Relaxed structures from a DFT study of MoO(HCl)(NH)Cl3 adsorbed on Mo/N-terminated β-Mo2N(001)

They can include metastable forms and reference structures, such as a clean host or a free molecule. Learned potentials proposed many of the starting structures, and made any amorphous part.

A slab (Cl4H2Mo73N37O), relaxed in rev-vdW-DF2 with the first 72 atoms held:
117
Lattice="12.0037 0 0 -3.0009 9.0027 0 0 0 27.5" pbc="T T F"
Mo 1.511 1.5 6
Mo 7.512 1.5 6
Mo -1.49 4.501 6
Mo 4.511 4.501 6
Mo 1.51 7.502 6
Mo 7.512 7.502 6
N 0.01 0 6.094
N 6.012 0 6.094
N 3.011 3.001 6.094
N 9.013 3.001 6.094
N 0.01 6.002 6.094
N 6.012 6.002 6.094
Mo 4.511 1.5 6.189
Mo 10.513 1.5 6.189
Mo 1.511 4.501 6.189
Mo 7.512 4.501 6.189
Mo -1.49 7.502 6.189
Mo 4.511 7.502 6.189
Mo 3.011 0 7.997
Mo 9.013 0 7.997
Mo 0.01 3.001 7.997
Mo 6.012 3.001 7.997
Mo 3.011 6.002 7.997
Mo 9.013 6.002 7.997
N 1.511 1.5 8.091
N 7.512 1.5 8.091
N -1.49 4.501 8.091
N 4.511 4.501 8.091
N 1.51 7.502 8.091
N 7.512 7.502 8.091
Mo 0.01 0 8.185
Mo 6.012 0 8.185
Mo 3.011 3.001 8.185
Mo 9.013 3.001 8.185
Mo 0.01 6.002 8.185
Mo 6.012 6.002 8.185
Mo 4.511 1.5 9.993
Mo 10.513 1.5 9.993
Mo 1.511 4.501 9.993
Mo 7.512 4.501 9.993
Mo -1.49 7.502 9.993
Mo 4.511 7.502 9.993
N 3.011 0 10.088
N 9.013 0 10.088
N 0.01 3.001 10.088
N 6.012 3.001 10.088
N 3.011 6.002 10.088
N 9.013 6.002 10.088
Mo 1.511 1.5 10.182
Mo 7.512 1.5 10.182
Mo -1.49 4.501 10.182
Mo 4.511 4.501 10.182
Mo 1.51 7.502 10.182
Mo 7.512 7.502 10.182
Mo 0.01 0 11.99
Mo 6.012 0 11.99
Mo 3.011 3.001 11.99
Mo 9.013 3.001 11.99
Mo 0.01 6.002 11.99
Mo 6.012 6.002 11.99
N 4.511 1.5 12.084
N 10.513 1.5 12.084
N 1.511 4.501 12.084
N 7.512 4.501 12.084
N -1.49 7.502 12.084
N 4.511 7.502 12.084
Mo 3.011 0 12.178
Mo 9.013 0 12.178
Mo 0.01 3.001 12.178
Mo 6.012 3.001 12.178
Mo 3.011 6.002 12.178
Mo 9.013 6.002 12.178
N 0.013 0 14.028
N 6.021 0.005 14.038
Mo 7.519 1.504 13.954
N 9.028 2.992 14.048
Mo 7.54 7.495 13.997
N 3.001 3.017 14.07
N 0.008 5.997 14.075
N 6.029 5.998 14.055
Mo 1.475 1.496 14.178
Mo 4.509 1.532 14.25
Mo 4.516 4.547 14.192
Mo 10.509 4.45 14.208
Mo 1.544 7.513 14.176
Mo 10.549 1.515 14.266
Mo 1.504 4.502 14.271
Mo 7.513 4.486 14.275
Mo -1.494 7.499 14.269
Mo 4.483 7.502 14.252
Mo 6 2.993 15.94
Mo 2.992 0.009 15.963
N 7.489 1.546 15.997
Mo 0.044 3.026 15.986
Mo 9.04 5.973 15.953
N 7.638 7.474 16.047
Mo 0.071 0.037 16.089
Mo 9.075 2.938 16.095
Mo 3.044 3.016 16.051
Mo -0.026 6.011 16.058
Mo 3.01 6.039 16.087
Mo 5.94 6.056 16.085
Mo 2.934 8.982 16.139
Mo 5.869 8.895 16.185
N 1.555 1.553 16.34
N 4.519 4.497 16.346
N 1.434 7.49 16.309
N -1.459 4.484 16.39
O 5.704 7.377 17.64
N 5.851 0.485 18.107
Cl 9.034 1.716 18.509
Mo 4.409 8.523 18.499
Cl 3.205 6.373 18.603
Cl 11.864 0.044 18.656
H 5.213 1.001 18.724
H 10.707 0.768 18.761
Cl 4.322 8.88 20.799

A slab (Cl4H2Mo73N37O, net moment 0.2 μB), relaxed in rev-vdW-DF2 with the first 72 atoms held:
117
Lattice="12.0037 0 0 -3.0009 9.0027 0 0 0 27.5" pbc="T T F"
Mo 1.511 1.5 6
Mo 7.512 1.5 6
Mo -1.49 4.501 6
Mo 4.511 4.501 6
Mo 1.51 7.502 6
Mo 7.512 7.502 6
N 0.01 0 6.094
N 6.012 0 6.094
N 3.011 3.001 6.094
N 9.013 3.001 6.094
N 0.01 6.002 6.094
N 6.012 6.002 6.094
Mo 4.511 1.5 6.189
Mo 10.513 1.5 6.189
Mo 1.511 4.501 6.189
Mo 7.512 4.501 6.189
Mo -1.49 7.502 6.189
Mo 4.511 7.502 6.189
Mo 3.011 0 7.997
Mo 9.013 0 7.997
Mo 0.01 3.001 7.997
Mo 6.012 3.001 7.997
Mo 3.011 6.002 7.997
Mo 9.013 6.002 7.997
N 1.511 1.5 8.091
N 7.512 1.5 8.091
N -1.49 4.501 8.091
N 4.511 4.501 8.091
N 1.51 7.502 8.091
N 7.512 7.502 8.091
Mo 0.01 0 8.185
Mo 6.012 0 8.185
Mo 3.011 3.001 8.185
Mo 9.013 3.001 8.185
Mo 0.01 6.002 8.185
Mo 6.012 6.002 8.185
Mo 4.511 1.5 9.993
Mo 10.513 1.5 9.993
Mo 1.511 4.501 9.993
Mo 7.512 4.501 9.993
Mo -1.49 7.502 9.993
Mo 4.511 7.502 9.993
N 3.011 0 10.088
N 9.013 0 10.088
N 0.01 3.001 10.088
N 6.012 3.001 10.088
N 3.011 6.002 10.088
N 9.013 6.002 10.088
Mo 1.511 1.5 10.182
Mo 7.512 1.5 10.182
Mo -1.49 4.501 10.182
Mo 4.511 4.501 10.182
Mo 1.51 7.502 10.182
Mo 7.512 7.502 10.182
Mo 0.01 0 11.99
Mo 6.012 0 11.99
Mo 3.011 3.001 11.99
Mo 9.013 3.001 11.99
Mo 0.01 6.002 11.99
Mo 6.012 6.002 11.99
N 4.511 1.5 12.084
N 10.513 1.5 12.084
N 1.511 4.501 12.084
N 7.512 4.501 12.084
N -1.49 7.502 12.084
N 4.511 7.502 12.084
Mo 3.011 0 12.178
Mo 9.013 0 12.178
Mo 0.01 3.001 12.178
Mo 6.012 3.001 12.178
Mo 3.011 6.002 12.178
Mo 9.013 6.002 12.178
Mo 4.546 4.482 13.944
N 6.014 0.003 14.041
N 0.011 6.006 14.037
N 6.016 6.004 14.04
Mo 1.489 7.52 13.985
N 0.009 0.001 14.076
N 3.016 3.01 14.063
N 9.016 3.004 14.078
Mo 1.507 1.537 14.185
Mo 7.506 1.463 14.197
Mo -1.462 4.517 14.197
Mo 1.44 4.457 14.236
Mo 4.568 7.543 14.237
Mo 7.49 7.483 14.199
Mo 4.505 1.5 14.259
Mo 10.514 1.505 14.276
Mo 7.501 4.497 14.271
Mo -1.473 7.512 14.272
Mo 3.014 0.046 15.949
Mo 6.022 2.97 15.944
Mo 9.063 0.014 15.979
Mo -0.034 3.001 15.993
N 4.604 4.464 15.991
Mo 9.022 6.008 15.988
N 1.421 7.541 16.043
Mo 8.964 2.998 16.064
Mo 2.892 3.071 16.105
Mo -0.023 5.973 16.113
Mo 6.034 6.026 16.11
Mo 3.09 8.913 16.107
Mo -2.961 8.992 16.062
Mo 3.049 6.01 16.199
N 1.471 1.514 16.365
N 7.534 1.464 16.375
N 10.458 4.471 16.359
N 7.553 7.523 16.37
O 2.654 4.331 17.623
N 3.413 7.645 17.694
H 4.364 7.854 18.058
Cl 5.511 5.686 18.61
Cl 0.464 6.128 18.585
Mo 2.952 5.928 18.654
Cl 2.769 4.241 20.692
Cl 3.1 7.319 20.689
H 2.914 5.55 21.168

A slab (Cl4H2Mo73N37O), relaxed in rev-vdW-DF2 with the first 72 atoms held:
117
Lattice="12.0037 0 0 -3.0009 9.0027 0 0 0 27.5" pbc="T T F"
Mo 1.511 1.5 6
Mo 7.512 1.5 6
Mo -1.49 4.501 6
Mo 4.511 4.501 6
Mo 1.51 7.502 6
Mo 7.512 7.502 6
N 0.01 0 6.094
N 6.012 0 6.094
N 3.011 3.001 6.094
N 9.013 3.001 6.094
N 0.01 6.002 6.094
N 6.012 6.002 6.094
Mo 4.511 1.5 6.189
Mo 10.513 1.5 6.189
Mo 1.511 4.501 6.189
Mo 7.512 4.501 6.189
Mo -1.49 7.502 6.189
Mo 4.511 7.502 6.189
Mo 3.011 0 7.997
Mo 9.013 0 7.997
Mo 0.01 3.001 7.997
Mo 6.012 3.001 7.997
Mo 3.011 6.002 7.997
Mo 9.013 6.002 7.997
N 1.511 1.5 8.091
N 7.512 1.5 8.091
N -1.49 4.501 8.091
N 4.511 4.501 8.091
N 1.51 7.502 8.091
N 7.512 7.502 8.091
Mo 0.01 0 8.185
Mo 6.012 0 8.185
Mo 3.011 3.001 8.185
Mo 9.013 3.001 8.185
Mo 0.01 6.002 8.185
Mo 6.012 6.002 8.185
Mo 4.511 1.5 9.993
Mo 10.513 1.5 9.993
Mo 1.511 4.501 9.993
Mo 7.512 4.501 9.993
Mo -1.49 7.502 9.993
Mo 4.511 7.502 9.993
N 3.011 0 10.088
N 9.013 0 10.088
N 0.01 3.001 10.088
N 6.012 3.001 10.088
N 3.011 6.002 10.088
N 9.013 6.002 10.088
Mo 1.511 1.5 10.182
Mo 7.512 1.5 10.182
Mo -1.49 4.501 10.182
Mo 4.511 4.501 10.182
Mo 1.51 7.502 10.182
Mo 7.512 7.502 10.182
Mo 0.01 0 11.99
Mo 6.012 0 11.99
Mo 3.011 3.001 11.99
Mo 9.013 3.001 11.99
Mo 0.01 6.002 11.99
Mo 6.012 6.002 11.99
N 4.511 1.5 12.084
N 10.513 1.5 12.084
N 1.511 4.501 12.084
N 7.512 4.501 12.084
N -1.49 7.502 12.084
N 4.511 7.502 12.084
Mo 3.011 0 12.178
Mo 9.013 0 12.178
Mo 0.01 3.001 12.178
Mo 6.012 3.001 12.178
Mo 3.011 6.002 12.178
Mo 9.013 6.002 12.178
N 6.001 0.014 14.047
Mo 7.5 1.498 14.01
N 9.032 2.985 14.035
N 6.008 5.988 14.042
Mo 7.496 7.493 14.041
N -2.999 8.996 14.047
N 2.995 3.018 14.066
N 0.017 6.002 14.064
Mo 1.477 1.486 14.177
Mo 4.487 1.507 14.249
Mo 4.545 4.508 14.182
Mo 10.51 4.457 14.179
Mo 1.519 7.542 14.162
Mo 4.534 7.523 14.23
Mo 10.543 1.523 14.27
Mo 1.448 4.448 14.254
Mo 7.498 4.471 14.257
Mo -1.476 7.512 14.255
Mo 3.017 0.024 15.969
Mo 0.04 3.025 15.999
Mo 3.009 2.976 16.049
Mo 6.114 3.032 15.997
Mo 0 5.952 16.047
Mo 9.066 6.096 15.97
Mo 5.984 8.992 16.014
N 7.507 1.473 16.054
Mo 8.977 3.102 16.079
Mo 3.025 6.016 16.128
Mo 5.868 6.036 16.122
N 7.503 7.489 16.082
Mo 2.998 8.873 16.11
Mo -2.9 8.979 16.084
N 4.508 4.419 16.315
N -1.473 4.491 16.348
N 1.398 7.488 16.286
N 1.517 1.525 16.366
Cl 7.599 3.514 18.098
Mo 4.406 7.44 18.085
Cl -2.403 7.471 18.097
N 3.129 6.091 18.163
O 5.989 6.145 18.207
Cl 9.155 0.138 18.495
Cl 5.821 0.227 18.546
H 6.83 6.544 18.512
H 2.664 5.549 18.899

A slab (Cl4H2Mo73N37O), relaxed in rev-vdW-DF2 with the first 72 atoms held:
117
Lattice="12.0037 0 0 -3.0009 9.0027 0 0 0 27.5" pbc="T T F"
Mo 1.511 1.5 6
Mo 7.512 1.5 6
Mo -1.49 4.501 6
Mo 4.511 4.501 6
Mo 1.51 7.502 6
Mo 7.512 7.502 6
N 0.01 0 6.094
N 6.012 0 6.094
N 3.011 3.001 6.094
N 9.013 3.001 6.094
N 0.01 6.002 6.094
N 6.012 6.002 6.094
Mo 4.511 1.5 6.189
Mo 10.513 1.5 6.189
Mo 1.511 4.501 6.189
Mo 7.512 4.501 6.189
Mo -1.49 7.502 6.189
Mo 4.511 7.502 6.189
Mo 3.011 0 7.997
Mo 9.013 0 7.997
Mo 0.01 3.001 7.997
Mo 6.012 3.001 7.997
Mo 3.011 6.002 7.997
Mo 9.013 6.002 7.997
N 1.511 1.5 8.091
N 7.512 1.5 8.091
N -1.49 4.501 8.091
N 4.511 4.501 8.091
N 1.51 7.502 8.091
N 7.512 7.502 8.091
Mo 0.01 0 8.185
Mo 6.012 0 8.185
Mo 3.011 3.001 8.185
Mo 9.013 3.001 8.185
Mo 0.01 6.002 8.185
Mo 6.012 6.002 8.185
Mo 4.511 1.5 9.993
Mo 10.513 1.5 9.993
Mo 1.511 4.501 9.993
Mo 7.512 4.501 9.993
Mo -1.49 7.502 9.993
Mo 4.511 7.502 9.993
N 3.011 0 10.088
N 9.013 0 10.088
N 0.01 3.001 10.088
N 6.012 3.001 10.088
N 3.011 6.002 10.088
N 9.013 6.002 10.088
Mo 1.511 1.5 10.182
Mo 7.512 1.5 10.182
Mo -1.49 4.501 10.182
Mo 4.511 4.501 10.182
Mo 1.51 7.502 10.182
Mo 7.512 7.502 10.182
Mo 0.01 0 11.99
Mo 6.012 0 11.99
Mo 3.011 3.001 11.99
Mo 9.013 3.001 11.99
Mo 0.01 6.002 11.99
Mo 6.012 6.002 11.99
N 4.511 1.5 12.084
N 10.513 1.5 12.084
N 1.511 4.501 12.084
N 7.512 4.501 12.084
N -1.49 7.502 12.084
N 4.511 7.502 12.084
Mo 3.011 0 12.178
Mo 9.013 0 12.178
Mo 0.01 3.001 12.178
Mo 6.012 3.001 12.178
Mo 3.011 6.002 12.178
Mo 9.013 6.002 12.178
N -0.002 0.007 14.041
N 3.014 2.997 14.03
Mo -1.486 4.499 13.971
N 0.012 5.99 14.024
Mo 1.514 1.487 14.053
N 9.017 2.998 14.051
N 6.019 5.999 14.073
N 3.026 8.993 14.071
Mo 7.545 1.511 14.197
Mo 10.477 1.46 14.248
Mo 4.482 4.497 14.188
Mo 1.552 4.555 14.245
Mo -1.486 7.519 14.245
Mo 1.519 7.459 14.158
Mo 7.493 7.518 14.172
Mo 4.493 1.504 14.267
Mo 7.517 4.483 14.279
Mo 4.515 7.5 14.281
Mo 3.029 0.001 15.948
Mo 9.003 6.018 15.936
Mo 6.019 3.006 15.996
N 10.467 4.555 16.022
Mo 8.972 8.928 16.032
Mo 5.997 8.991 15.986
Mo 5.992 0.05 16.055
N 1.499 1.352 16.132
Mo 9.065 2.94 16.091
Mo 2.924 3.052 16.093
Mo 2.998 5.994 16.092
Mo 6.027 5.971 16.061
Mo 0.052 6.05 16.103
Mo 0.096 3.14 16.313
N 4.526 4.463 16.328
N 1.548 7.547 16.288
N 7.507 1.494 16.374
N 7.456 7.483 16.368
N 1.712 3.25 17.768
O -0.364 6.103 18.076
H 1.719 2.429 18.398
Cl 10.552 2.872 18.386
Mo 0.532 4.628 18.573
Cl 2.664 5.908 18.612
Cl 0.774 3.936 20.806
Cl 9.365 5.345 20.955
H -1.48 4.777 21.143
